Relaxed surfaces of Sr7Ru12O40 (C2/m)

Miller indices refer to the conventional cell with roughly a = 5.2 Å, b = 9.0 Å, c = 35.3 Å, beta = 85.9°. A slab's termination, or an adsorbate's site, needn't be the most stable one. Unless it was free, the lattice is the bulk crystal's, which may come from another functional.

A (110) slab (120 O, 36 Ru and 21 Sr atoms), relaxed in r2SCAN with the first 69 atoms held:
177
Lattice="5.2141 0 0 1.2026 35.3548 0 0 0 29.2635" pbc="T T F"
O 5.473 20.719 12.057
O 2.233 22.831 12.196
O 1.641 6.46 12.257
Ru 3.858 21.775 12.329
O 3.618 8.564 12.379
Ru 5.228 12.779 12.439
O 5.467 25.99 12.389
O 2.231 28.094 12.51
O 1.639 11.723 12.572
O 3.613 13.835 12.711
Ru 3.849 27.03 12.652
O 5.463 31.244 12.708
O 2.227 33.348 12.831
O 4.255 1.142 13.028
Ru 3.845 32.284 12.972
O 1.019 3.246 13.151
Ru 2.637 2.182 13.292
O 4.251 6.396 13.348
O 5.758 16.651 13.43
O 1.015 8.501 13.47
Ru 2.633 7.436 13.612
O 4.241 11.647 13.665
Sr 1.241 19.053 13.702
O 0.994 13.716 13.815
O 3.239 20.618 13.765
Ru 2.627 12.691 13.937
O 4.49 22.743 13.889
Sr 1.254 24.313 13.991
O 1.704 16.612 14.095
O 3.225 25.889 14.093
O 4.491 27.993 14.211
Sr 1.249 29.568 14.312
O 3.221 31.143 14.412
O 4.486 33.247 14.531
Sr 1.244 34.821 14.632
O 2.014 1.041 14.732
O 3.278 3.145 14.851
Sr 5.251 4.72 14.952
O 2.009 6.295 15.052
O 3.274 8.399 15.171
O 4.796 17.676 15.168
Sr 5.246 9.975 15.272
Ru 3.872 21.597 15.327
O 2.01 11.545 15.375
O 5.505 20.572 15.449
O 3.261 13.67 15.498
Sr 5.259 15.235 15.562
O 2.259 22.641 15.599
Ru 3.867 26.852 15.652
O 0.742 17.637 15.834
O 5.485 25.787 15.793
O 2.249 27.891 15.915
Ru 3.862 32.106 15.971
O 5.48 31.042 16.113
O 2.244 33.145 16.235
Ru 2.655 2.004 16.291
O 4.273 0.94 16.433
O 1.037 3.044 16.555
Ru 2.65 7.258 16.611
O 2.887 20.453 16.552
O 4.861 22.564 16.691
O 4.268 6.194 16.753
Ru 1.272 21.508 16.825
O 1.032 8.297 16.875
Ru 2.642 12.513 16.934
O 2.881 25.724 16.884
O 4.859 27.827 17.006
O 4.267 11.457 17.068
O 1.026 13.568 17.207
O 2.039 26.999 7.008
O 1.992 32.148 7.342
O 4.844 23.323 7.436
O 0.885 1.928 7.728
O 4.867 28.653 7.927
O 4.427 8.426 8.145
Ru 1 27.593 8.192
O 4.84 33.849 8.249
O 4.489 13.308 8.44
Ru 5.917 22.4 8.355
O 3.707 3.679 8.504
Ru 6.18 32.782 8.519
O 1.607 6.584 8.681
Ru 5.032 2.621 8.838
O 1.767 14.298 8.909
Ru 0.277 7.583 9.145
O 1.584 11.678 9.2
O 3.505 17.023 9.239
O 5.865 20.732 9.19
Ru 0.607 13.097 9.428
O 2.037 23.166 9.421
O 5.781 26.282 9.493
Sr 3.956 24.602 9.659
O 1.91 28.289 9.696
O 5.752 31.492 9.843
O 4.534 16.538 9.946
Sr 3.858 29.837 9.95
O 1.901 33.502 9.996
O 4.552 1.364 10.175
O 0.715 3.376 10.316
Sr 4.579 18.994 10.334
Sr 3.83 35.085 10.251
Sr 2.643 5.006 10.477
O 4.584 6.624 10.496
O 0.755 8.639 10.639
O 4.703 11.905 10.839
Ru 1.28 21.882 10.766
Sr 2.769 10.331 10.896
O 2.921 20.846 10.898
O 0.666 14.019 11.082
Sr 2.526 15.607 11.119
O 4.876 22.92 11.129
Ru 1.246 27.133 11.167
O 1.579 17.938 11.318
O 2.872 26.055 11.287
O 4.826 28.188 11.433
Ru 1.236 32.379 11.49
O 2.86 31.297 11.618
O 4.815 33.438 11.744
Ru 5.244 2.274 11.816
O 1.653 1.186 11.946
O 2.793 18.002 11.973
O 3.609 3.327 12.057
Ru 5.243 7.532 12.134
Ru 1.257 26.756 17.129
O 2.891 30.961 17.206
O 3.707 16.286 17.291
O 4.847 33.102 17.318
Ru 1.256 32.014 17.448
O 1.684 0.85 17.52
O 3.64 2.991 17.645
Ru 5.263 1.909 17.773
O 1.674 6.1 17.831
O 4.921 16.349 17.946
O 3.628 8.233 17.976
Ru 5.254 7.155 18.097
O 1.624 11.368 18.134
Sr 3.973 18.681 18.144
O 5.833 20.269 18.182
O 3.579 13.442 18.365
O 1.797 22.383 18.425
Sr 3.731 23.957 18.368
Ru 5.22 12.406 18.497
O 5.745 25.649 18.624
O 1.916 27.663 18.767
Sr 3.857 29.282 18.787
Sr 1.92 15.293 18.93
O 5.784 30.911 18.947
Sr 3.873 34.557 19.013
O 1.947 32.923 19.089
O 4.599 0.786 19.267
Sr 2.642 4.451 19.314
O 1.966 17.75 19.318
O 0.748 2.796 19.421
O 4.589 5.999 19.568
Sr 2.543 9.685 19.604
O 0.719 8.006 19.77
O 4.463 11.122 19.842
Ru 5.892 21.191 19.836
O 2.995 17.265 20.025
O 0.635 13.556 20.074
O 4.916 22.61 20.063
Ru 1.009 26.705 20.118
O 4.732 19.989 20.354
Ru 1.468 31.667 20.425
O 4.892 27.704 20.583
Ru 0.319 1.506 20.745
O 2.011 20.979 20.824
O 2.792 30.608 20.76
Ru 0.583 11.888 20.909
O 1.66 0.439 21.015
Ru 0.285 6.695 21.071
O 2.073 25.862 21.118
O 1.633 5.635 21.337
O 5.615 32.36 21.536
O 1.656 10.965 21.828
O 4.507 2.14 21.922
O 4.461 7.289 22.256

A (023) slab (120 O, 36 Ru and 21 Sr atoms, net moment 6 μB), relaxed in r2SCAN with the first 64 atoms held:
177
Lattice="5.1933 0 0 -0.1818 37.8097 0 0 0 27.9316" pbc="T T F"
O 4.51 14.855 11.645
O 0.967 7.001 11.655
O 3.429 22.289 11.791
O 3.221 1.473 11.944
O 1.602 9.36 11.921
Ru 2.42 34.813 12.049
Sr 2.434 26.361 12.066
O 0.804 33.755 12.232
O 1.448 30.416 12.344
O 0.611 12.929 12.385
Sr 0 0 12.51
Ru -0.014 8.452 12.493
Ru 5.026 29.358 12.526
O 4.4 24.881 12.635
O 3.563 7.393 12.676
O 4.208 4.055 12.788
Ru 2.592 2.996 12.97
Sr 2.577 11.449 12.953
O 3.41 28.45 13.099
O 1.791 36.337 13.076
O 1.583 15.521 13.229
Ru -0.028 14.446 13.416
O 0.501 22.955 13.375
O 4.045 30.809 13.365
O 0.976 2.088 13.544
O 4.551 9.976 13.52
O 1.611 4.447 13.808
O 0.242 20.001 13.793
O 3.048 34.37 13.832
Ru 2.429 29.9 13.938
O 3.554 13.535 13.994
Sr 2.408 21.443 13.956
O 0.813 28.842 14.121
O 4.179 15.91 14.242
O 2.173 18.95 14.198
O 1.458 25.509 14.236
O 0.614 8.008 14.276
Ru -0.005 3.539 14.382
Ru 5.04 24.445 14.417
Sr 5.021 32.897 14.398
O 3.573 2.48 14.564
O 4.036 36.952 14.676
Sr 2.587 6.535 14.842
Ru 2.569 14.987 14.823
Ru 2.42 35.893 14.859
O 0.957 13.923 15.004
O 0.242 20.482 15.043
O 3.429 23.522 14.998
O 1.801 31.424 14.964
O 1.602 10.59 15.12
O 4.054 25.897 15.246
Ru -0.014 9.532 15.303
Sr 0.007 17.988 15.284
O 4.56 5.062 15.408
O 2.173 19.43 15.447
O 0.804 34.985 15.432
O 3.057 29.456 15.721
O 1.439 37.344 15.697
Ru 2.443 24.985 15.824
O 3.563 8.623 15.876
O 1.914 16.477 15.865
O 0.832 23.911 16.011
O 4.199 10.982 16.141
O 0.624 3.095 16.164
O 1.832 6.101 7.325
O 4.161 8.043 7.515
O 0.607 0.028 7.66
O 3.476 32.073 7.929
O 2.715 11.548 7.99
Ru 2.84 7.131 8.199
O 4.078 28.813 8.165
Sr 4.795 25.162 8.323
O 1.855 23.853 8.482
Ru 4.639 33.173 8.453
O 1.695 2.477 8.585
Sr 2.277 36.452 8.569
O 4.394 35.027 8.75
Ru 0.18 1.362 8.778
Ru 2.468 28.101 8.795
Sr -0.027 9.928 8.857
O 1.343 29.664 8.927
O 1.103 26.793 8.999
O 4.17 13.849 9.067
O 3.658 0.572 9.248
O 1.906 8.379 9.283
Ru 2.629 12.701 9.273
O 2.992 21.444 9.34
O 0.966 32.972 9.423
O 4.319 2.902 9.592
Ru 0.063 28.362 9.637
O 1.61 14.202 9.841
O 3.73 26.992 9.761
O 3.284 6.469 9.928
O 0.91 11.834 9.916
Ru 2.345 22.954 9.943
O 2.499 18.576 9.969
Ru 2.73 2.038 10.137
O 4.028 23.958 10.059
O 1.093 0.849 10.314
Sr 2.504 31.303 10.365
O 4.697 17.545 10.5
O 1.438 35.452 10.505
Ru -0.007 13.359 10.571
O 0.747 22 10.573
Ru 5.022 34.347 10.579
Sr 5.167 4.934 10.744
Sr 4.505 20.033 10.714
O 4.411 29.766 10.731
O 3.579 12.19 10.776
O 4.214 9.006 10.894
Ru 2.583 7.931 11.089
Sr 2.523 16.288 11.067
O 1.503 24.231 11.146
O 1.995 3.504 11.185
O 3.41 33.4 11.201
O 2.275 18.867 11.255
O 0.582 27.919 11.462
O 4.028 35.746 11.502
Ru 4.999 23.354 11.617
O 4.494 17.787 11.798
Sr -0.116 28.013 16.235
Ru -0.161 36.45 16.272
O 4.001 31.985 16.51
O 3.386 35.434 16.492
O 3.192 14.501 16.595
Ru 2.581 10.053 16.706
Sr 2.556 1.667 16.784
Ru 2.442 30.981 16.75
O 0.949 8.979 16.903
O 1.567 5.785 17.012
O 1.737 26.398 16.954
Sr -0.009 13.065 17.075
O 4.618 0.254 17.215
Ru 5.149 4.621 17.226
O 0.723 30.131 17.252
O 4.094 17.238 17.524
O 3.193 24.534 17.558
O 1.364 32.394 17.647
Ru 2.503 15.993 17.677
O 2.827 21.388 17.706
O 3.522 3.802 17.916
O 4.237 6.145 17.882
O 1.881 11.522 17.864
O -0.087 20.282 17.964
Sr 5.006 22.852 17.951
O 0.355 36.132 18.097
O 3.37 30.525 18.333
O 0.892 15.104 18.351
O 1.568 17.5 18.377
O 3.957 27.245 18.387
Ru 5.036 31.47 18.384
Sr 2.271 34.474 18.442
Ru 2.506 5.286 18.529
O 3.258 9.608 18.514
O 0.974 4.139 18.733
Ru 2.508 25.922 18.719
O 4.409 33.071 18.822
Sr -0.001 8.046 18.944
Ru 5.065 16.573 18.976
Sr 3.005 19.301 19.024
O 2.845 21.787 18.983
O 3.121 0.705 19.082
O 3.515 15.417 19.137
O 0.861 24.832 19.099
Ru 4.37 37.491 19.057
O -0.016 20.63 19.256
Ru 2.322 10.856 19.592
Ru 4.888 26.206 19.598
O 2.422 6.482 19.773
O 1.338 27.086 19.758
O 0.308 30.784 19.84
O 3.564 36.107 19.762
O 0.464 0.376 20.09
O 0.995 9.956 20.271
O 4.904 17.583 20.349
O 3.477 25.225 20.3
O 3.344 11.879 20.454

A (023) slab (120 O, 36 Ru and 21 Sr atoms, net moment 3.9 μB), relaxed in r2SCAN with the first 64 atoms held:
177
Lattice="5.1933 0 0 -0.1818 37.8097 0 0 0 27.9316" pbc="T T F"
O 4.51 14.855 11.645
O 0.967 7.001 11.655
O 3.429 22.289 11.791
O 3.221 1.473 11.944
O 1.602 9.36 11.921
Ru 2.42 34.813 12.049
Sr 2.434 26.361 12.066
O 0.804 33.755 12.232
O 1.448 30.416 12.344
O 0.611 12.929 12.385
Sr 0 0 12.51
Ru -0.014 8.452 12.493
Ru 5.026 29.358 12.526
O 4.4 24.881 12.635
O 3.563 7.393 12.676
O 4.208 4.055 12.788
Ru 2.592 2.996 12.97
Sr 2.577 11.449 12.953
O 3.41 28.45 13.099
O 1.791 36.337 13.076
O 1.583 15.521 13.229
Ru -0.028 14.446 13.416
O 0.501 22.955 13.375
O 4.045 30.809 13.365
O 0.976 2.088 13.544
O 4.551 9.976 13.52
O 1.611 4.447 13.808
O 0.242 20.001 13.793
O 3.048 34.37 13.832
Ru 2.429 29.9 13.938
O 3.554 13.535 13.994
Sr 2.408 21.443 13.956
O 0.813 28.842 14.121
O 4.179 15.91 14.242
O 2.173 18.95 14.198
O 1.458 25.509 14.236
O 0.614 8.008 14.276
Ru -0.005 3.539 14.382
Ru 5.04 24.445 14.417
Sr 5.021 32.897 14.398
O 3.573 2.48 14.564
O 4.036 36.952 14.676
Sr 2.587 6.535 14.842
Ru 2.569 14.987 14.823
Ru 2.42 35.893 14.859
O 0.957 13.923 15.004
O 0.242 20.482 15.043
O 3.429 23.522 14.998
O 1.801 31.424 14.964
O 1.602 10.59 15.12
O 4.054 25.897 15.246
Ru -0.014 9.532 15.303
Sr 0.007 17.988 15.284
O 4.56 5.062 15.408
O 2.173 19.43 15.447
O 0.804 34.985 15.432
O 3.057 29.456 15.721
O 1.439 37.344 15.697
Ru 2.443 24.985 15.824
O 3.563 8.623 15.876
O 1.914 16.477 15.865
O 0.832 23.911 16.011
O 4.199 10.982 16.141
O 0.624 3.095 16.164
O 3.686 32.349 7.214
O 1.821 6.103 7.336
O 4.158 8.04 7.516
O 0.598 0.02 7.661
O 2.726 11.538 7.998
Ru 2.836 7.133 8.2
O 4.075 28.871 8.18
Sr 4.828 25.139 8.325
Ru 4.621 33.226 8.271
O 1.857 23.846 8.487
Sr 2.278 36.422 8.525
O 1.677 2.471 8.59
Ru 0.166 1.347 8.783
Ru 2.471 28.124 8.787
O 4.422 35.042 8.759
Sr -0.036 9.937 8.856
O 1.351 29.686 8.939
O 1.1 26.821 8.962
O 4.176 13.843 9.065
O 3.639 0.558 9.244
O 1.903 8.381 9.283
Ru 2.634 12.698 9.276
O 3.002 21.442 9.322
O 4.305 2.89 9.591
Ru 0.062 28.378 9.631
O 0.663 32.766 9.58
O 3.736 27.005 9.734
O 1.615 14.199 9.841
O 3.282 6.469 9.927
O 0.914 11.832 9.919
Ru 2.354 22.946 9.949
O 2.482 18.583 9.988
Ru 2.717 2.025 10.136
O 4.028 23.961 10.061
O 1.079 0.841 10.322
Sr 2.51 31.322 10.36
O 4.692 17.549 10.487
O 1.448 35.374 10.456
Ru -0.002 13.361 10.571
O 0.755 21.997 10.582
Ru 5.017 34.309 10.579
Sr 5.166 4.922 10.739
Sr 4.497 20.044 10.711
O 4.396 29.761 10.737
O 3.583 12.19 10.779
O 4.213 9.004 10.894
Ru 2.583 7.93 11.09
Sr 2.524 16.298 11.068
O 1.492 24.243 11.138
O 1.99 3.498 11.186
O 3.418 33.41 11.18
O 2.278 18.863 11.279
O 0.585 27.922 11.453
O 4.041 35.735 11.512
Ru 5.005 23.358 11.615
O 4.502 17.787 11.789
Sr -0.116 28.016 16.236
Ru -0.161 36.448 16.274
O 4.001 31.99 16.508
O 3.384 35.435 16.49
O 3.191 14.5 16.595
Ru 2.582 10.054 16.705
Sr 2.556 1.662 16.783
Ru 2.443 30.983 16.752
O 0.95 8.981 16.903
O 1.564 5.786 17.01
O 1.736 26.398 16.955
Sr -0.01 13.071 17.075
O 4.619 0.254 17.214
Ru 5.146 4.62 17.225
O 0.723 30.134 17.252
O 4.094 17.237 17.526
O 3.193 24.534 17.56
O 1.368 32.397 17.642
Ru 2.503 15.993 17.677
O 2.823 21.398 17.707
O 3.519 3.803 17.916
O 4.234 6.147 17.88
O 1.883 11.522 17.865
Sr 5.007 22.858 17.95
O -0.089 20.281 17.956
O 0.354 36.131 18.095
O 3.373 30.529 18.334
O 0.892 15.103 18.352
O 1.566 17.498 18.378
O 3.956 27.245 18.388
Ru 5.037 31.474 18.383
Sr 2.279 34.461 18.448
Ru 2.503 5.289 18.526
O 3.261 9.606 18.513
O 0.971 4.144 18.734
Ru 2.508 25.923 18.718
O 4.414 33.079 18.822
Sr 0.006 8.037 18.944
Ru 5.064 16.571 18.978
Sr 2.998 19.309 19.012
O 2.845 21.791 18.986
O 3.129 0.716 19.084
O 3.515 15.413 19.135
O 0.861 24.832 19.101
Ru 4.372 37.495 19.057
O -0.015 20.622 19.25
Ru 2.326 10.854 19.591
Ru 4.889 26.207 19.6
O 2.413 6.489 19.768
O 1.339 27.086 19.76
O 0.313 30.793 19.841
O 3.561 36.114 19.762
O 0.471 0.375 20.088
O 0.999 9.958 20.27
O 3.477 25.228 20.302
O 3.353 11.877 20.446
O 4.906 17.575 20.354

A (111) slab (120 O, 36 Ru and 21 Sr atoms, net moment 5.8 μB), relaxed in r2SCAN with the first 69 atoms held:
177
Lattice="5.2141 0 0 -1.3837 35.3748 0 0 0 29.3233" pbc="T T F"
O 0.266 32.121 12.118
Ru 3.867 27.906 12.193
Ru 2.627 13.642 12.292
O 2.249 28.971 12.322
O 1.015 9.427 12.361
O 4.251 7.324 12.508
Ru 3.872 22.653 12.538
O 0.271 26.868 12.469
Ru 2.633 8.389 12.637
O 1.019 4.174 12.712
O 2.259 23.723 12.676
O 0.291 21.651 12.79
O 4.255 2.072 12.858
O -0.418 18.744 12.88
Ru 2.637 3.137 12.988
O -0.36 34.298 13.062
O 2.876 32.195 13.208
Ru 1.258 33.26 13.338
O -0.355 29.046 13.413
O 0.742 18.789 13.545
Sr 0.045 16.372 13.58
O 2.881 26.944 13.559
O 3.261 14.812 13.716
Ru 1.263 28.008 13.688
O -0.353 23.786 13.769
O 2.01 12.689 13.864
O 2.887 21.674 13.9
Sr 0.032 11.118 13.961
Ru 1.272 22.755 14.036
O 3.274 9.542 14.061
O 2.009 7.44 14.211
Sr 0.037 5.865 14.311
O 3.278 4.29 14.412
O 2.014 2.188 14.561
Sr 0.041 0.613 14.662
O 1.899 34.414 14.762
O 0.635 32.312 14.912
Sr 3.877 30.737 15.012
O 1.904 29.161 15.112
Ru 2.642 13.846 15.288
O 0.639 27.06 15.262
O 1.026 14.928 15.424
Sr 3.882 25.484 15.362
O 1.904 23.913 15.459
Ru 2.65 8.593 15.635
O 4.267 12.816 15.554
O 0.653 21.79 15.607
Sr 3.869 20.23 15.743
O 1.032 9.658 15.764
O 3.171 17.813 15.779
O 4.268 7.556 15.911
Ru 2.655 3.341 15.985
O 1.037 4.406 16.115
O 4.273 2.304 16.261
Ru 1.276 33.465 16.336
O 4.332 17.858 16.443
O 3.622 14.951 16.534
O -0.342 34.53 16.465
O 1.654 12.879 16.648
O 2.894 32.427 16.611
Ru 1.281 28.213 16.686
Ru 0.041 13.949 16.785
O -0.337 29.278 16.815
O 3.642 9.734 16.854
O 1.664 7.631 17.001
Ru 1.286 22.96 17.031
O 2.899 27.175 16.962
Ru 0.046 8.696 17.13
O 3.647 4.481 17.205
O 4.421 3.35 7.413
O -0.226 28.477 7.762
O -0.512 32.321 7.845
O 2.848 26.573 7.853
O -0.279 23.435 8.077
O 1.55 1.539 8.172
O 2.788 21.547 8.203
Ru 1.403 27.67 8.208
O 2.298 34.126 8.395
Ru 0.246 2.617 8.527
Ru 1.146 22.374 8.578
O 2.275 18.644 8.897
O 2.37 29.107 8.896
Ru 3.631 33.132 8.861
Ru 3.804 27.743 9.138
O 0.228 26.593 9.16
O 0.49 14.561 9.33
O 2.323 23.578 9.366
O 0.201 21.065 9.49
Ru 3.961 22.436 9.494
O 4.666 12.06 9.613
O 3.294 18.657 9.644
O 0.636 9.248 9.678
Sr 2.519 10.756 9.78
Sr 2.226 16.095 9.804
O 0.783 3.849 9.854
O 4.714 6.815 9.923
O 4.571 1.891 10.025
Sr 2.605 5.591 10.072
Sr 2.628 0.305 10.193
O -0.691 34.077 10.228
O 3.159 32.066 10.351
Ru -0.01 13.422 10.611
O -0.648 28.821 10.603
O 3.144 26.843 10.724
Sr 1.233 30.419 10.696
O 3.589 14.516 10.846
Ru 0.022 8.18 10.97
O 0.729 17.469 11.026
O -0.623 23.549 10.956
Sr 1.268 25.185 10.995
O 1.67 12.491 11.055
O 3.183 21.565 11.078
O 3.602 9.249 11.184
O 1.664 7.209 11.439
Sr 1.375 19.883 11.425
Ru 0.039 3.016 11.511
O 3.625 4.093 11.619
O 1.661 1.96 11.789
O 1.922 17.442 11.752
Ru 3.858 33.169 11.861
O 1.017 14.644 11.966
O 2.229 34.244 11.973
O 4.306 12.662 12.212
O -0.393 23.94 17.112
O 1.684 2.358 17.351
O 2.896 21.958 17.357
Ru 0.056 3.433 17.462
O 2.252 34.642 17.534
O 1.991 19.159 17.571
O 0.288 32.509 17.705
Ru 3.874 33.586 17.812
Sr 2.539 16.719 17.899
O 2.249 29.393 17.884
O 0.311 27.353 18.139
O 0.731 15.037 18.246
Sr 2.645 11.417 18.328
O 3.185 19.133 18.297
O 2.243 24.11 18.268
O 4.537 13.052 18.367
Ru 3.891 28.422 18.354
O 0.324 22.086 18.477
Sr 2.681 6.183 18.628
O 0.769 9.759 18.599
O 4.561 7.781 18.72
Ru 3.923 23.179 18.712
O 0.755 4.536 18.972
Sr 2.669 0.922 19.131
O 4.604 2.524 19.096
Sr 1.309 31.011 19.251
O -0.658 34.71 19.299
O -0.8 29.786 19.4
Sr 1.687 20.507 19.519
Sr 1.394 25.846 19.544
O 3.131 32.753 19.469
O 3.277 27.354 19.646
O 0.619 17.945 19.68
O -0.753 24.542 19.71
Ru -0.048 14.166 19.829
O 3.712 15.537 19.834
O 1.59 13.024 19.957
O 3.424 22.041 19.993
Ru 0.109 8.858 20.186
O 3.686 10.009 20.164
O 1.543 7.495 20.427
O 1.638 17.958 20.426
Ru 0.282 3.47 20.462
Ru 2.767 14.228 20.745
Ru 3.667 33.985 20.796
O 1.615 2.476 20.928
Ru 2.51 8.932 21.116
O 1.125 15.055 21.12
O 4.193 13.167 21.247
O 2.364 35.063 21.151
O 4.425 4.281 21.479
O 1.065 10.029 21.471
O 4.139 8.124 21.562
O -0.507 33.252 21.911

A (112) slab (120 O, 36 Ru and 21 Sr atoms, net moment 4 μB), relaxed in r2SCAN with the first 71 atoms held:
177
Lattice="5.2141 0 0 1.2441 35.9633 0 0 0 29.1349" pbc="T T F"
O 3.267 28.911 11.859
O 1.042 0.51 12.12
Ru 3.904 35.4 12.124
O 3.647 5.886 12.188
Sr 1.295 27.36 12.155
O 4.637 14.478 12.267
O 4.531 25.814 12.448
O 5.522 34.405 12.527
O 1.669 3.819 12.596
Ru 5.265 4.891 12.591
Sr 2.66 12.932 12.56
O 0.688 11.38 12.856
O 3.281 23.726 12.86
Ru 3.909 30.233 13.128
O 2.29 31.306 13.123
O 3.652 0.72 13.192
Sr 1.282 22.195 13.19
O 4.637 9.314 13.267
Ru 5.27 15.804 13.535
O 3.654 16.895 13.535
O 5.799 19.801 13.527
O 5.526 29.238 13.531
Sr 2.665 7.764 13.564
O 2.918 34.616 13.599
Ru 1.3 35.688 13.595
O 0.692 6.214 13.86
O 1.681 14.815 13.929
Ru 3.914 25.064 14.127
O 2.3 26.143 14.129
O 1.746 19.929 14.181
O 4.901 31.516 14.195
O 4.642 4.147 14.271
Ru 5.278 10.636 14.536
O 3.66 11.708 14.531
O 5.547 24.102 14.501
Sr 2.669 2.597 14.567
O 1.036 17.056 14.634
O 2.923 29.449 14.604
Ru 1.304 30.521 14.599
O 0.697 1.047 14.864
O 1.682 9.641 14.94
O 4.282 15.014 15.006
Ru 2.669 16.093 15.008
O 4.837 21.228 14.954
O 4.902 26.342 15.206
O 5.891 34.944 15.275
Ru 5.283 5.469 15.54
O 3.665 6.542 15.535
O 1.056 11.92 15.604
O 0.784 21.356 15.608
O 2.928 24.263 15.6
Ru 1.313 25.353 15.6
Sr 3.918 33.394 15.571
O 1.687 4.474 15.943
Sr 5.3 18.963 15.945
O 1.946 31.843 15.867
O 4.292 9.852 16.012
Ru 2.674 10.924 16.007
O 3.302 17.431 16.275
O 5.895 29.777 16.279
Ru 0.074 0.303 16.544
O 3.67 1.375 16.539
O 1.061 6.752 16.608
Sr 3.923 28.226 16.575
O 2.051 15.343 16.687
O 1.945 26.68 16.868
O 2.936 35.271 16.947
O 4.297 4.684 17.015
Ru 2.679 5.757 17.011
Sr 5.287 13.797 16.98
O 3.316 12.246 17.276
O 2.339 14.054 7.648
O 4.951 35.773 7.642
O 2.799 33.866 7.902
Ru 6.376 34.709 8.192
Sr 5.433 12.383 8.453
O 0.793 22.835 8.507
O 3.215 11.057 8.602
O 5.017 30.212 8.656
O 1.086 0.039 8.86
O 2.064 8.559 8.96
O 2.877 28.323 9.032
O 0.884 16 9.134
Ru 3.972 34.871 9.114
Ru 2.468 14.88 9.166
Ru 1.441 29.493 9.19
O 5.41 33.502 9.212
O 3.464 19.113 9.353
Sr 5.373 7.057 9.501
O 3.222 5.637 9.609
O 4.151 13.88 9.666
Sr 4.514 21.354 9.728
Ru 1.207 24.066 9.736
O 4.909 25.191 9.722
O 2.424 30.971 9.731
Ru 2.674 9.947 9.882
O 2.153 3.137 10.077
O 0.982 10.946 10.109
O 3.47 16.194 10.063
O 2.933 23.23 10.054
Ru 3.849 29.648 10.135
O 4.491 18.955 10.196
O 5.482 28.511 10.243
O 4.291 8.926 10.328
Sr 0.064 1.775 10.353
O 3.4 0.13 10.455
O 1.489 14.015 10.472
Ru 5.118 15.272 10.555
O 2.243 25.467 10.765
O 3.202 34.166 10.785
Ru 2.677 4.589 10.933
O 1.025 5.639 11.09
O 1.62 20.456 11.122
O 5.462 23.296 11.169
Ru 3.827 24.548 11.164
O 3.531 10.976 11.294
Sr 1.293 32.565 11.305
O 4.614 30.905 11.439
O 4.311 3.649 11.459
O 1.624 9.015 11.513
Ru 5.268 10.065 11.581
Sr 2.544 18.109 11.556
O 2.796 20.7 11.742
O 0.646 16.552 11.847
O 5.936 24.606 17.288
O 3.787 20.457 17.393
Sr 4.039 23.048 17.579
Ru 1.315 31.093 17.553
O 4.958 32.143 17.622
O 1.028 1.545 17.676
O 1.969 10.253 17.696
Sr 5.289 8.592 17.83
O 3.052 30.181 17.841
Ru 2.756 16.609 17.971
O 1.12 17.861 17.965
O 4.963 20.701 18.013
O 5.557 35.518 18.045
Ru 2.661 0.605 18.202
O 3.381 6.991 18.349
O 4.339 15.69 18.37
Ru 1.465 25.885 18.58
O 1.938 5.064 18.68
O 5.093 27.143 18.663
Sr 5.275 3.419 18.782
O 2.292 32.231 18.807
O 1.1 12.646 18.892
O 2.092 22.202 18.939
Ru 2.734 11.51 19
O 5.601 30.212 19.026
O 3.185 2.057 19.058
O 3.65 17.927 19.081
O 3.112 24.963 19.072
Ru 3.909 31.21 19.253
O 4.158 10.187 19.404
O 1.673 15.966 19.413
Ru 5.376 17.092 19.399
Sr 2.069 19.803 19.407
O 2.431 27.277 19.469
O 3.361 35.521 19.526
Sr 1.209 34.1 19.634
O 3.119 22.044 19.782
O 1.173 7.655 19.923
Ru 5.141 11.664 19.945
Ru 2.611 6.286 20.021
O 5.698 25.158 20.001
Ru 4.114 26.278 19.969
O 3.706 12.834 20.103
O 4.519 32.598 20.175
O 4.253 5.155 20.275
O 1.565 10.945 20.479
O 3.367 30.1 20.533
O 5.789 18.323 20.628
Sr 1.15 28.774 20.682
Ru 5.421 6.448 20.943
O 3.784 7.292 21.233
O 1.632 5.384 21.493
O 4.244 27.103 21.487
